Relaxed point defects in CaPdO3 (P21/m)

Each is one defect in a periodic cell, named by the atoms that it adds and removes. Nearby atoms may have rearranged, and its site needn't be the most stable one. Unless it was free, the lattice is the bulk crystal's, which may come from another functional.

Ca in place of one O atom (Ca25O71Pd24, charge +3, atomic moments summing to 0.8 μB), loosely relaxed in r2SCAN:
120
Lattice="8.9065 -6.2545 0.0004 8.9065 6.2545 0.0004 -2.7254 0 12.1619" pbc="T T T"
O 7.771 0.778 0.088
O 7.788 -5.474 0.208
O 7.802 -2.355 0.186
O 7.801 3.915 0.186
Ca 11.71 -2.336 0.707
Ca 2.782 0.78 0.703
Ca 11.784 0.78 0.703
Ca 11.709 3.897 0.706
O 14.103 0.78 1.036
O 5.148 -2.373 1.084
O 14.056 -2.322 1.083
O 5.157 0.781 1.084
Pd 8.576 -3.913 1.298
Pd 8.577 -0.784 1.283
Pd 8.577 2.342 1.283
Pd 8.575 5.473 1.298
O 9.476 -5.475 2.176
O 9.468 -2.335 2.174
O 9.452 0.78 2.163
O 9.468 3.893 2.173
O 3.162 -0.788 2.336
O 12.095 -0.77 2.338
O 3.163 2.349 2.336
O 12.095 2.33 2.338
Pd 5.196 -3.933 2.372
Pd 5.166 -0.799 2.408
Pd 14.102 -0.762 2.372
Pd 5.167 2.359 2.408
O 7.197 -3.905 2.679
O 7.18 -0.784 2.662
O 7.181 2.343 2.662
O 7.197 5.465 2.679
O 5.006 -2.377 3.591
O 5.014 0.781 3.604
O 13.944 0.78 3.599
O 5.007 3.937 3.592
Ca 2.509 -2.363 4.072
Ca 11.417 -2.332 4.074
Ca 2.486 0.78 4.07
Ca 11.454 0.78 4.121
Ca 7.974 -5.474 4.25
Ca 7.997 -2.336 4.254
Ca 7.999 0.78 4.257
Ca 7.996 3.896 4.254
O 9.696 -3.906 4.604
O 0.789 -0.788 4.603
O 9.718 -0.764 4.619
O 9.717 2.323 4.618
O 3.961 -0.798 5.427
O 3.96 2.359 5.433
O 6.546 -3.904 5.547
O 6.523 -0.762 5.545
Pd 5.219 0.781 5.546
O 6.523 2.323 5.547
O 6.545 5.466 5.547
Pd 5.261 -2.361 5.55
O 12.888 -0.781 5.594
Pd 14.165 0.78 5.587
O 12.888 2.341 5.593
Pd 5.26 3.921 5.551
O 2.105 -2.37 6.494
O 11.014 -2.323 6.496
O 2.119 0.78 6.545
O 8.459 -5.473 6.643
Pd 9.733 -3.909 6.572
O 8.474 -2.33 6.642
Pd 0.825 -0.784 6.57
Pd 9.78 -0.766 6.589
O 11.073 0.781 6.577
Pd 9.778 2.327 6.589
O 8.472 3.891 6.642
O 8.491 0.78 6.679
O 5.295 -2.333 7.534
O 5.296 3.895 7.535
Ca 3.441 -0.996 7.592
O 5.113 0.78 7.588
O 14.215 0.781 7.563
Ca 3.444 2.559 7.602
Ca 7.031 -3.899 7.912
Ca 7.082 -0.803 7.9
Ca 7.079 2.362 7.902
Ca 7.031 5.459 7.912
Ca 12.539 -0.752 8.063
Ca 12.539 2.315 8.06
O 10.097 -3.943 8.573
O 10.116 -0.808 8.579
O 1.189 -0.748 8.572
O 10.118 2.372 8.579
O 7.784 -5.475 9.471
O 7.921 -2.357 9.505
O 7.971 0.782 9.5
O 7.92 3.916 9.505
Ca 4.314 0.767 9.569
Pd 9.933 -2.382 9.814
Pd 0.962 0.782 9.835
Pd 9.948 0.783 9.795
O 11.958 0.782 9.824
Pd 9.933 3.947 9.813
O 11.956 -2.528 9.855
O 3.051 -2.155 9.856
O 5.595 -3.894 10.013
O 5.751 -0.762 10.018
O 5.739 2.317 10.02
O 5.593 5.456 10.013
Pd 6.473 -5.474 10.887
Pd 6.547 -2.369 10.903
Pd 6.667 0.78 10.946
Pd 6.543 3.928 10.901
O 9.969 -0.798 11.118
O 9.97 2.363 11.118
O 1.032 -0.764 11.161
O 1.034 2.328 11.161
Ca 3.411 -3.912 11.434
Ca 12.315 -0.777 11.436
Ca 3.254 -0.918 11.819
Ca 3.258 2.481 11.811
O 7.284 -3.915 11.976
O 7.343 -0.802 12.03
O 7.34 2.363 12.029
O 7.281 5.473 11.974

Ca in place of one O atom (Ca25O71Pd24, charge -1, atomic moments summing to 0.9 μB), loosely relaxed in r2SCAN:
120
Lattice="8.9065 -6.2545 0.0004 8.9065 6.2545 0.0004 -2.7254 0 12.1619" pbc="T T T"
O 7.782 -5.474 0.14
O 7.824 -2.323 0.178
O 7.856 0.78 0.19
O 7.824 3.884 0.178
Ca 2.949 0.78 0.622
Ca 11.759 -2.36 0.727
Ca 11.755 0.78 0.669
Ca 11.759 3.921 0.727
O 5.107 -2.649 0.791
O 14.013 -2.046 0.792
O 5.287 0.78 1.014
O 14.065 0.78 1.008
Pd 8.557 -3.891 1.242
Pd 8.556 5.452 1.242
Pd 8.647 -0.775 1.285
Pd 8.647 2.335 1.286
O 9.342 -5.474 2.122
O 9.501 -2.373 2.156
O 9.568 0.78 2.158
O 9.501 3.933 2.156
Pd 5.188 -3.924 2.319
Pd 5.352 -0.815 2.292
Pd 14.094 -0.771 2.32
Pd 5.352 2.375 2.293
O 12.081 -0.774 2.353
O 3.219 -0.712 2.392
O 3.219 2.272 2.393
O 12.081 2.334 2.353
O 7.179 -3.866 2.619
O 7.179 5.426 2.619
O 7.292 -0.737 2.688
O 7.292 2.297 2.688
O 5.11 -2.353 3.559
O 14.076 0.78 3.632
O 5.11 3.913 3.56
Ca 1.73 0.781 3.818
Ca 4.147 0.779 3.821
Ca 2.594 -2.354 4.129
Ca 11.5 -2.341 4.13
Ca 11.491 0.78 4.086
Ca 7.691 -5.474 4.228
Ca 7.97 -2.312 4.244
Ca 7.97 3.872 4.244
Ca 8.106 0.78 4.265
O 9.583 -3.824 4.623
O 0.676 -0.869 4.622
O 9.784 -0.794 4.587
O 9.784 2.354 4.587
O 6.535 -3.932 5.572
Pd 5.303 -2.351 5.585
O 6.673 -0.819 5.588
O 12.877 -0.813 5.59
O 15.441 -0.761 5.573
O 4.107 -0.738 5.622
Pd 14.123 0.78 5.62
O 4.107 2.299 5.622
O 6.672 2.38 5.588
O 12.878 2.374 5.59
Pd 5.302 3.911 5.586
Pd 5.482 0.78 5.833
O 2.148 0.78 6.41
O 11.08 -2.377 6.539
O 2.173 -2.317 6.538
O 11.093 0.781 6.544
O 8.476 -5.474 6.625
Pd 9.774 -3.917 6.581
Pd 0.867 -0.777 6.581
Pd 9.815 -0.798 6.568
O 8.537 0.78 6.644
Pd 9.815 2.358 6.568
O 8.51 -2.351 6.667
O 8.51 3.911 6.667
O 5.325 -2.34 7.568
O 14.191 0.78 7.6
O 5.325 3.901 7.568
Ca 7.043 -3.918 7.929
O 5.327 0.78 7.917
Ca 7.043 5.478 7.93
Ca 7.096 -0.804 7.977
Ca 12.499 -0.792 8.031
Ca 7.095 2.364 7.977
Ca 12.499 2.352 8.031
Ca 3.618 -0.787 8.07
Ca 3.618 2.348 8.07
O 10.05 -0.812 8.54
O 10.051 2.372 8.54
O 10.095 -3.935 8.553
O 1.189 -0.759 8.552
O 7.908 -2.375 9.492
O -1.004 0.78 9.485
O 7.902 0.781 9.483
O 7.908 3.935 9.492
O 11.897 0.78 9.746
Pd 9.91 -2.353 9.782
O 11.92 -2.358 9.8
O 3.014 -2.337 9.799
Pd 1.005 0.78 9.799
Pd 9.889 0.78 9.752
Pd 9.91 3.914 9.782
O 3.006 0.78 9.858
O 5.633 -3.908 10.004
O 5.646 -0.796 10.024
O 5.646 2.358 10.024
O 5.633 5.468 10.004
Pd 6.528 -5.474 10.883
Pd 6.543 -2.352 10.894
Pd 6.543 0.78 10.89
Pd 6.543 3.912 10.895
O 1.023 -0.784 11.125
O 9.924 -0.768 11.059
O 1.023 2.344 11.125
O 9.925 2.328 11.058
Ca 3.387 -3.941 11.399
Ca 12.293 -0.754 11.4
Ca 3.368 -0.81 11.51
Ca 3.368 2.37 11.51
O 7.326 -3.935 11.998
O -1.581 -0.759 11.998
O 7.352 -0.789 11.972
O 7.352 2.349 11.972

Ca in place of one Pd atom (Ca25O72Pd23, charge -2), relaxed in r2SCAN:
120
Lattice="8.9065 -6.2545 0.0004 8.9065 6.2545 0.0004 -2.7254 0 12.1619" pbc="T T T"
O 7.782 -2.31 0.211
O 7.793 0.781 0.192
O 7.782 3.873 0.21
O 16.609 0.781 0.32
Ca 2.737 0.782 0.63
Ca 11.687 -2.338 0.685
Ca 11.697 0.783 0.714
Ca 11.687 3.901 0.685
O 5.154 -2.35 1.031
O 14.061 -2.341 1.032
O 5.147 0.781 1.015
O 14.013 0.781 1.047
Pd 8.576 -3.902 1.287
Pd 8.588 -0.773 1.306
Pd 8.588 2.337 1.305
Pd 8.577 5.464 1.288
O 9.478 -5.473 2.164
O 9.475 -2.326 2.2
O 9.481 0.782 2.205
O 9.476 3.888 2.2
O 3.176 -0.774 2.311
Pd 5.183 -0.781 2.345
O 3.176 2.337 2.311
Pd 5.183 2.344 2.345
Pd 5.18 -3.912 2.364
O 12.072 -0.783 2.35
Pd 14.087 -0.779 2.365
O 12.072 2.347 2.35
O 7.182 -3.901 2.686
O 7.191 -0.774 2.684
O 7.191 2.338 2.683
O 7.182 5.464 2.686
O 5.019 -2.34 3.578
O 5.016 0.781 3.574
O 13.927 0.782 3.606
O 5.019 3.903 3.578
Ca 2.565 -2.348 4.097
Ca 11.472 -2.344 4.097
Ca 2.565 0.782 4.078
Ca 11.484 0.781 4.13
Ca 8.02 -5.473 4.216
Ca 8.029 -2.345 4.243
Ca 8.029 3.909 4.243
Ca 8.035 0.782 4.262
O 9.778 -3.905 4.582
O 0.871 -0.787 4.581
O 9.778 -0.779 4.621
O 9.778 2.341 4.621
O 6.581 -3.902 5.533
O 6.58 -0.776 5.519
O 6.58 2.339 5.519
O 6.582 5.466 5.533
Pd 5.283 -2.338 5.565
O 3.997 -0.78 5.579
O 12.917 -0.784 5.609
Pd 5.278 0.781 5.561
Pd 14.197 0.78 5.597
O 3.998 2.343 5.579
O 12.917 2.346 5.609
Pd 5.284 3.902 5.565
O 8.55 -5.473 6.547
O 2.211 0.782 6.547
Pd 9.839 -3.908 6.56
O 2.215 -2.352 6.569
O 8.543 -2.342 6.626
O 11.121 -2.339 6.57
Pd 0.932 -0.784 6.56
Pd 9.842 -0.779 6.598
O 8.539 0.781 6.645
O 11.12 0.782 6.588
Pd 9.842 2.342 6.598
O 8.543 3.904 6.625
O 5.346 -2.325 7.521
O 5.337 0.782 7.533
O 5.346 3.888 7.521
O 14.273 0.782 7.588
Ca 7.114 -3.894 7.904
Ca 7.074 -0.777 7.913
Ca 7.075 2.339 7.913
Ca 7.113 5.456 7.905
Ca 3.643 -0.778 8.071
Ca 12.594 -0.809 8.131
Ca 3.643 2.341 8.071
Ca 12.595 2.372 8.132
O 10.107 -3.897 8.541
O 1.2 -0.794 8.541
O 10.083 -0.78 8.585
O 10.083 2.342 8.584
O -0.894 0.782 9.343
O 7.853 -2.322 9.49
O 7.895 0.781 9.499
O 7.853 3.885 9.49
Pd 1.026 0.782 9.739
Pd 9.874 -2.352 9.802
O 3.067 0.781 9.839
Pd 9.904 0.782 9.818
Pd 9.874 3.915 9.8
O 5.394 -3.625 9.935
O 11.862 -2.361 9.85
O 2.956 -2.33 9.85
O 11.924 0.781 9.868
O 5.395 5.189 9.933
O 5.595 -0.739 9.991
O 5.595 2.302 9.991
Ca 6.369 -5.473 10.684
Pd 6.472 -2.301 10.89
Pd 6.511 0.781 10.898
Pd 6.472 3.865 10.889
O 0.998 -0.764 11.098
O 9.914 -0.789 11.136
O 0.999 2.327 11.098
O 9.915 2.353 11.135
Ca 3.391 -3.893 11.497
Ca 3.364 -0.77 11.468
Ca 12.297 -0.799 11.497
Ca 3.364 2.333 11.467
O 7.298 -3.8 12.048
O 7.318 -0.752 12.028
O 7.317 2.316 12.027
O 7.297 5.363 12.048

Ca in place of one Pd atom (Ca25O72Pd23, charge -1, atomic moments summing to 0.9 μB), loosely relaxed in r2SCAN:
120
Lattice="8.9065 -6.2545 0.0004 8.9065 6.2545 0.0004 -2.7254 0 12.1619" pbc="T T T"
O 7.788 -2.314 0.208
O 7.795 0.781 0.192
O 7.788 3.877 0.207
O 16.627 0.782 0.3
Ca 11.691 -2.335 0.689
Ca 2.747 0.782 0.661
Ca 11.7 0.782 0.712
Ca 11.691 3.898 0.689
O 5.159 -2.35 1.033
O 14.065 -2.343 1.033
O 5.151 0.782 1.02
O 14.028 0.782 1.049
Pd 8.584 -3.903 1.283
Pd 8.59 -0.775 1.304
Pd 8.591 2.338 1.304
Pd 8.582 5.465 1.283
O 9.48 -5.473 2.163
O 9.476 -2.33 2.199
O 9.481 0.781 2.203
O 9.476 3.892 2.199
O 3.178 -0.777 2.32
Pd 5.187 -0.781 2.348
O 12.078 -0.782 2.35
O 3.178 2.34 2.32
Pd 5.187 2.344 2.349
O 12.078 2.345 2.349
Pd 5.184 -3.912 2.364
Pd 14.09 -0.779 2.363
O 7.187 -3.904 2.679
O 7.192 -0.774 2.68
O 7.193 2.337 2.68
O 7.187 5.467 2.68
O 5.022 -2.342 3.579
O 5.019 0.781 3.578
O 13.923 0.781 3.605
O 5.021 3.905 3.579
Ca 2.562 -2.349 4.089
Ca 11.469 -2.343 4.089
Ca 2.569 0.781 4.079
Ca 11.477 0.781 4.122
Ca 8.015 -5.473 4.214
Ca 8.024 -2.342 4.235
Ca 8.024 3.905 4.234
Ca 8.03 0.782 4.255
O 9.769 -3.911 4.596
O 0.862 -0.782 4.596
O 9.772 -0.78 4.622
O 9.772 2.343 4.622
O 6.576 -3.91 5.52
O 6.576 -0.776 5.521
O 6.577 2.339 5.522
O 6.576 5.473 5.52
Pd 5.28 -2.339 5.563
O 3.999 -0.782 5.579
O 12.91 -0.786 5.61
Pd 5.279 0.782 5.564
Pd 14.187 0.782 5.593
O 3.998 2.345 5.58
O 12.909 2.349 5.61
Pd 5.28 3.901 5.563
Pd 9.832 -3.909 6.57
O 11.102 -2.352 6.566
O 2.195 -2.339 6.566
O 8.534 -2.346 6.626
Pd 0.925 -0.782 6.569
Pd 9.834 -0.78 6.595
O -0.355 0.781 6.63
O 2.209 0.782 6.554
O 8.541 0.781 6.648
O 11.112 0.781 6.584
Pd 9.834 2.343 6.596
O 8.535 3.909 6.626
O 5.336 -2.32 7.518
O 5.336 0.782 7.536
O 5.336 3.884 7.518
O 14.267 0.782 7.585
Ca 7.068 -3.862 7.887
Ca 7.073 -0.772 7.922
Ca 7.073 2.335 7.922
Ca 7.068 5.425 7.888
Ca 3.651 -0.78 8.072
Ca 12.584 -0.805 8.136
Ca 3.651 2.344 8.072
Ca 12.584 2.368 8.136
O 10.119 -3.892 8.546
O 1.212 -0.8 8.546
O 10.079 -0.781 8.584
O 10.08 2.344 8.584
O -0.862 0.782 9.274
O 7.856 -2.333 9.49
O 7.896 0.782 9.502
O 7.856 3.896 9.49
Pd 1.032 0.781 9.746
Pd 9.878 -2.347 9.804
O 3.036 0.781 9.841
Pd 9.903 0.781 9.817
Pd 9.878 3.911 9.805
O 5.414 -3.635 9.928
O 11.866 -2.362 9.851
O 2.959 -2.329 9.851
O 11.922 0.781 9.864
O 5.415 5.199 9.928
O 5.593 -0.738 9.992
O 5.592 2.302 9.992
Ca 6.399 -5.473 10.685
Pd 6.475 -2.3 10.889
Pd 6.512 0.782 10.9
Pd 6.476 3.864 10.89
O 1 -0.756 11.096
O 9.916 -0.789 11.134
O 1.001 2.319 11.096
O 9.916 2.352 11.134
Ca 3.394 -3.895 11.494
Ca 3.37 -0.778 11.482
Ca 12.3 -0.796 11.495
Ca 3.371 2.341 11.482
O 7.31 -3.801 12.041
O 7.318 -0.753 12.026
O 7.318 2.316 12.026
O 7.309 5.364 12.042

Pd in place of one O atom (Ca24O71Pd25, charge +2), loosely relaxed in r2SCAN:
120
Lattice="8.9065 -6.2545 0.0004 8.9065 6.2545 0.0004 -2.7254 0 12.1619" pbc="T T T"
O 7.826 -2.331 0.218
O 7.827 0.779 0.212
O 7.814 3.938 0.181
O 7.737 -5.446 0.299
Ca 11.731 -2.348 0.701
Ca 2.849 0.78 0.705
Ca 11.722 0.785 0.706
Ca 11.754 3.924 0.733
O 5.199 -2.341 1.038
O 14.092 -2.344 1.034
O 5.203 0.771 1.032
O 14.063 0.791 1.039
Pd 8.602 -0.776 1.325
Pd 8.585 2.349 1.324
Pd 8.575 5.49 1.328
Pd 8.578 -3.892 1.352
O 9.454 -5.468 2.238
O 9.486 -2.337 2.223
O 9.476 0.798 2.213
O 9.472 3.921 2.2
O 3.192 -0.777 2.346
O 12.066 -0.781 2.311
O 3.178 2.33 2.321
Pd 5.185 2.332 2.346
O 12.076 2.362 2.328
Pd 5.179 -3.894 2.356
Pd 5.203 -0.781 2.364
Pd 14.075 -0.777 2.354
O 7.176 -3.898 2.708
O 7.204 -0.778 2.692
O 16.082 -0.782 2.677
O 7.187 2.353 2.683
O 13.836 0.803 3.547
O 4.934 3.888 3.537
O 5.01 -2.339 3.594
O 5.014 0.778 3.586
Ca 2.561 -2.344 4.129
Ca 11.393 -2.343 4.076
Ca 2.555 0.784 4.118
Ca 11.402 0.779 4.085
Ca 8.014 -5.461 4.248
Ca 8.027 3.901 4.231
Ca 7.989 -2.341 4.28
Ca 7.989 0.786 4.272
O 9.733 -3.917 4.65
O 9.717 -0.78 4.622
O 9.744 2.352 4.641
O 0.855 -0.781 4.673
O 15.345 -0.788 5.195
O 6.523 -3.93 5.513
O 6.556 -0.785 5.544
O 12.813 -0.789 5.52
Pd 14.093 0.799 5.493
O 6.523 2.359 5.493
Pd 5.181 3.877 5.482
Pd 5.258 -2.344 5.578
O 3.984 -0.785 5.604
Pd 5.258 0.771 5.571
O 3.946 2.312 5.582
O 12.856 2.366 5.597
Pd 9.796 -3.915 6.617
O 11.059 -2.354 6.572
O 2.177 -2.33 6.629
Pd 0.897 -0.779 6.632
Pd 9.784 -0.786 6.589
O 2.175 0.769 6.625
O 8.503 0.793 6.648
O 11.066 0.778 6.573
Pd 9.804 2.345 6.607
O 8.484 -5.482 6.69
O 8.496 -2.364 6.656
O 8.501 3.907 6.65
Ca 6.834 5.412 7.291
O 5.337 0.774 7.549
O 14.176 0.772 7.489
O 5.247 3.878 7.48
O 5.337 -2.357 7.557
Ca 7.008 -3.918 7.886
Ca 7.099 -0.798 7.942
Ca 7.026 2.317 7.874
Ca 3.702 -0.782 8.037
Ca 12.445 -0.79 8.014
Ca 3.606 2.344 8.033
Ca 12.526 2.334 8.042
O 10.097 -3.904 8.617
O 10.032 -0.793 8.587
O 10.128 2.312 8.596
O 0.924 -0.746 8.675
O 7.917 -2.422 9.519
Pd -0.942 -0.492 9.465
O 7.916 0.809 9.515
O 7.966 3.749 9.55
O 3.075 -2.33 9.83
Pd 9.925 -2.342 9.834
O 3.199 0.8 9.832
Pd 9.926 0.759 9.825
O 11.942 -2.315 9.855
Pd 1.18 0.827 9.889
O 11.945 0.753 9.853
Pd 10.019 3.836 9.858
O 5.996 5.524 9.864
O 5.659 -3.891 10.006
O 5.664 -0.788 10.006
O 5.644 2.334 10.034
Pd 6.541 -2.339 10.914
Pd 6.539 0.769 10.91
Pd 6.518 -5.399 10.978
Pd 6.542 3.855 10.952
O 9.913 -0.784 11.15
O 1.145 -0.801 11.186
O 10.015 2.316 11.153
O 1.102 2.368 11.18
Ca 3.445 -3.913 11.49
Ca 3.463 -0.777 11.519
Ca 3.45 2.369 11.492
Ca 12.214 -0.771 11.55
O 7.317 -0.779 12.016
O 7.305 2.335 12.031
O 7.304 -3.888 12.057
O -1.593 -0.762 12.056

Pd in place of one O atom (Ca24O71Pd25, charge +1, atomic moments summing to 1 μB), loosely relaxed in r2SCAN:
120
Lattice="8.9065 -6.2545 0.0004 8.9065 6.2545 0.0004 -2.7254 0 12.1619" pbc="T T T"
O 7.816 -2.332 0.215
O 7.827 0.782 0.208
O 7.805 3.935 0.183
O 16.563 0.809 0.384
Ca 11.718 -2.352 0.695
Ca 2.839 0.782 0.671
Ca 11.698 0.786 0.705
Ca 11.736 3.923 0.715
O 5.187 -2.35 1.039
O 14.079 -2.342 1.034
O 5.199 0.77 1.025
O 14.013 0.787 1.047
Pd 8.601 -0.778 1.318
Pd 8.587 2.353 1.311
Pd 8.553 5.493 1.336
Pd 8.56 -3.899 1.358
O 9.435 -5.468 2.25
O 9.489 -2.336 2.214
O 9.479 0.797 2.203
O 9.476 3.92 2.191
O 3.189 -0.774 2.329
O 12.054 -0.787 2.316
O 3.176 2.325 2.312
Pd 5.185 2.332 2.341
O 12.065 2.363 2.328
Pd 5.169 -3.9 2.361
Pd 5.2 -0.783 2.355
Pd 14.065 -0.78 2.358
O 7.166 -3.894 2.724
O 7.204 -0.782 2.689
O 16.068 -0.792 2.697
O 7.19 2.349 2.678
O 4.944 3.885 3.545
O 5.006 -2.34 3.592
O 5.017 0.775 3.579
O 13.84 0.795 3.561
Ca 2.558 -2.346 4.115
Ca 11.401 -2.349 4.076
Ca 2.555 0.779 4.104
Ca 11.412 0.774 4.088
Ca 8.029 3.898 4.232
Ca 8.011 -5.469 4.26
Ca 7.998 -2.345 4.279
Ca 7.997 0.783 4.264
O 9.739 -3.922 4.646
O 9.726 -0.784 4.623
O 9.751 2.344 4.632
O 0.858 -0.785 4.652
O 15.37 -0.795 5.266
O 6.53 -3.933 5.523
O 6.564 -0.793 5.538
O 12.827 -0.796 5.535
Pd 14.106 0.789 5.511
O 6.537 2.352 5.498
Pd 5.196 3.872 5.493
Pd 5.262 -2.349 5.575
O 3.991 -0.788 5.598
Pd 5.269 0.767 5.565
O 3.958 2.307 5.577
O 12.865 2.357 5.599
Pd 9.811 -3.919 6.616
O 11.073 -2.355 6.57
O 2.19 -2.343 6.606
Pd 0.915 -0.788 6.618
Pd 9.796 -0.79 6.591
O 2.19 0.765 6.613
O 8.51 0.785 6.645
O 11.077 0.772 6.575
Pd 9.813 2.338 6.599
O 8.514 3.9 6.637
O 8.507 -2.369 6.657
O -0.405 0.765 6.685
Ca 6.867 5.381 7.393
O 5.359 0.769 7.538
O 14.188 0.761 7.501
O 5.258 3.866 7.485
O 5.342 -2.362 7.553
Ca 7.011 -3.93 7.894
Ca 7.103 -0.806 7.939
Ca 7.053 2.32 7.896
Ca 3.708 -0.78 8.047
Ca 12.47 -0.795 8.047
Ca 3.634 2.332 8.045
Ca 12.527 2.334 8.055
O 10.132 -3.903 8.609
O 0.953 -0.76 8.638
O 10.039 -0.793 8.587
O 10.101 2.321 8.591
O 7.915 -2.434 9.517
Pd -0.891 -0.249 9.527
O 7.91 0.798 9.506
O 7.945 3.855 9.547
O 3.056 -2.337 9.822
Pd 9.928 -2.346 9.831
O 3.305 0.8 9.824
Pd 9.917 0.766 9.824
Pd 9.988 3.86 9.844
O 11.94 -2.314 9.857
Pd 1.233 0.818 9.873
O 11.932 0.762 9.857
O 5.868 5.496 9.862
O 5.621 -3.887 10
O 5.666 -0.793 10.003
O 5.652 2.349 10.016
Pd 6.531 -2.351 10.91
Pd 6.534 0.777 10.902
Pd 6.528 3.893 10.925
Pd 6.436 -5.417 10.981
O 9.913 -0.784 11.148
O 9.988 2.326 11.148
O 1.152 -0.802 11.18
O 1.11 2.363 11.175
Ca 3.422 -3.909 11.497
Ca 3.473 -0.774 11.491
Ca 3.462 2.362 11.476
Ca 12.227 -0.767 11.551
O 7.312 -0.78 12.009
O -1.63 -0.745 12.05
O 7.302 2.348 12.016
O 7.276 -3.908 12.06

Pd in place of one Ca atom (Ca23O72Pd25, charge +2), loosely relaxed in r2SCAN:
120
Lattice="8.9065 -6.2545 0.0004 8.9065 6.2545 0.0004 -2.7254 0 12.1619" pbc="T T T"
O 7.826 -5.472 0.199
O 7.827 -2.365 0.215
O 7.819 0.782 0.205
O 7.827 3.929 0.215
Ca 11.764 -2.346 0.672
Ca 2.901 0.782 0.662
Ca 11.743 0.783 0.678
Ca 11.764 3.912 0.673
O 5.215 0.783 1.037
O 5.22 -2.362 1.05
O 14.127 -2.328 1.051
O 14.106 0.782 1.063
Pd 8.621 -3.895 1.285
Pd 8.607 -0.78 1.299
Pd 8.607 2.345 1.299
Pd 8.622 5.46 1.284
O 9.503 -5.472 2.193
O 9.509 -2.345 2.184
O 9.498 0.782 2.183
O 9.509 3.91 2.184
O 3.206 -0.777 2.33
O 12.138 -0.794 2.325
O 3.206 2.342 2.33
O 12.137 2.359 2.325
Pd 5.218 -3.931 2.393
Pd 5.227 -0.788 2.361
Pd 14.125 -0.759 2.394
Pd 5.226 2.353 2.361
O 7.223 -0.813 2.683
O 7.223 2.377 2.682
O 7.291 -4.021 2.774
O 16.199 -0.67 2.774
O 5.062 -2.349 3.598
O 5.077 0.783 3.586
O 13.877 0.783 3.611
O 5.062 3.914 3.598
Pd 8.366 -5.472 3.882
Ca 2.58 -2.349 4.082
Ca 11.487 -2.34 4.082
Ca 2.683 0.783 4.121
Ca 11.442 0.783 4.132
Ca 7.959 -2.366 4.299
Ca 8.009 0.782 4.254
Ca 7.959 3.93 4.299
O 9.626 -4.045 4.586
O 9.745 -0.819 4.6
O 0.72 -0.645 4.585
O 9.745 2.383 4.601
O 6.547 -0.781 5.546
O 6.545 2.345 5.545
O 6.526 -3.9 5.559
Pd 5.246 -2.345 5.59
O 3.966 -0.767 5.571
O 12.878 -0.786 5.581
O 15.434 -0.787 5.558
Pd 5.264 0.781 5.586
Pd 14.172 0.783 5.581
O 3.967 2.332 5.573
O 12.877 2.351 5.581
Pd 5.247 3.911 5.589
O 11.039 -2.379 6.535
O 2.133 -2.31 6.535
O 11.063 0.782 6.55
O 8.442 -5.472 6.594
Pd 9.747 -3.933 6.583
O 8.482 -2.35 6.632
Pd 0.84 -0.757 6.583
Pd 9.786 -0.791 6.575
O 2.127 0.783 6.554
O 8.51 0.782 6.631
Pd 9.787 2.356 6.575
O 8.482 3.915 6.632
O 5.284 -2.34 7.563
O 5.293 0.783 7.557
O 14.194 0.783 7.557
O 5.284 3.906 7.562
Ca 7.014 -3.904 7.923
Ca 7.041 -0.778 7.92
Ca 7.041 2.343 7.92
Ca 7.014 5.469 7.923
Ca 3.587 -0.782 8.038
Ca 12.49 -0.778 8.042
Ca 3.587 2.347 8.038
Ca 12.49 2.344 8.041
O 10.049 -3.902 8.548
O 1.142 -0.788 8.548
O 10.049 -0.78 8.565
O 10.049 2.345 8.565
O 7.884 -5.471 9.476
O 7.881 -2.342 9.485
O 7.882 0.783 9.49
O 7.881 3.907 9.485
O 2.988 -2.344 9.827
Pd 9.886 -2.34 9.791
O 11.895 -2.346 9.827
Pd 0.98 0.783 9.782
O 2.988 0.782 9.825
Pd 9.886 0.782 9.797
O 11.897 0.782 9.829
Pd 9.885 3.904 9.791
O 5.619 -3.909 10.017
O 5.615 -0.782 10.024
O 5.615 2.347 10.024
O 5.619 5.474 10.017
Pd 6.523 -5.472 10.885
Pd 6.524 -2.341 10.889
Pd 6.523 0.783 10.897
Pd 6.524 3.905 10.889
O 1.011 -0.773 11.111
O 9.923 -0.785 11.122
O 1.011 2.339 11.111
O 9.923 2.35 11.122
Ca 3.379 -3.909 11.457
Ca 3.39 -0.782 11.458
Ca 12.285 -0.781 11.457
Ca 3.391 2.346 11.458
O 7.311 -3.906 12.001
O 7.316 -0.781 11.996
O 7.317 2.346 11.996
O 7.312 5.471 12
